Relaxed point defects in Ag2CdSnTe4 (I-4)

Each is one defect in a periodic cell, named by the atoms that it adds and removes. Nearby atoms may have rearranged, and its site needn't be the most stable one. Unless it was free, the lattice is the bulk crystal's, which may come from another functional.

One Cd vacancy (Ag16Cd7Sn8Te32), relaxed in r2SCAN+rVV10:
63
Lattice="-12.9307 0 0 0 -12.9307 0 19.396 19.396 12.7516" pbc="T T T"
Cd -3.207 -9.7 0.001
Ag 0 -6.465 0
Cd -9.724 -3.231 0.001
Ag -6.465 0 0
Ag 0 0 0.06
Te 1.546 -8.098 1.649
Te -4.867 -8.03 1.589
Te -8.063 -4.9 1.589
Te -1.546 -4.832 1.649
Te -4.856 -1.588 1.602
Te 1.584 -1.61 1.647
Te -8.074 1.588 1.602
Te -1.584 1.61 1.647
Sn -3.192 -6.48 3.207
Sn 3.192 -6.451 3.207
Ag -6.463 -3.247 3.176
Ag -6.467 3.247 3.176
Sn -3.178 -0.055 3.259
Sn 3.178 0.055 3.259
Ag -0.134 -3.096 3.353
Ag 0.134 3.096 3.353
Te -4.787 -4.805 4.787
Te 1.643 -4.767 4.812
Te 4.82 -1.651 4.768
Te -4.82 1.651 4.768
Te -1.643 4.767 4.812
Te 4.787 4.805 4.787
Te -1.475 -1.34 5.009
Te 1.475 1.34 5.009
Ag -3.089 -3.168 6.259
Ag 3.089 3.168 6.259
Cd 6.465 0 6.373
Cd 0 6.465 6.378
Cd 6.465 6.465 6.376
Ag 9.762 3.089 6.492
Ag 3.168 9.842 6.492
Te 11.591 1.475 7.742
Te 1.34 11.456 7.742
Te 4.767 1.643 7.939
Te 8.163 11.288 7.939
Te 1.651 4.82 7.984
Te 8.126 4.787 7.965
Te 4.805 8.144 7.965
Te 11.279 8.111 7.984
Ag 3.096 12.797 9.399
Ag 9.834 13.065 9.399
Sn 6.451 3.192 9.544
Sn 12.876 3.178 9.493
Sn 6.48 9.739 9.544
Sn 12.985 9.752 9.493
Ag 3.247 6.467 9.575
Ag 9.684 6.463 9.575
Te 11.343 4.856 11.15
Te 14.519 8.074 11.15
Te 11.321 11.347 11.104
Te 4.832 11.385 11.103
Te 8.098 14.477 11.103
Te 14.541 14.515 11.104
Te 4.9 4.867 11.162
Te 8.03 8.063 11.162
Ag 12.931 12.931 12.692
Cd 9.7 9.724 12.75
Cd 16.162 16.137 12.75
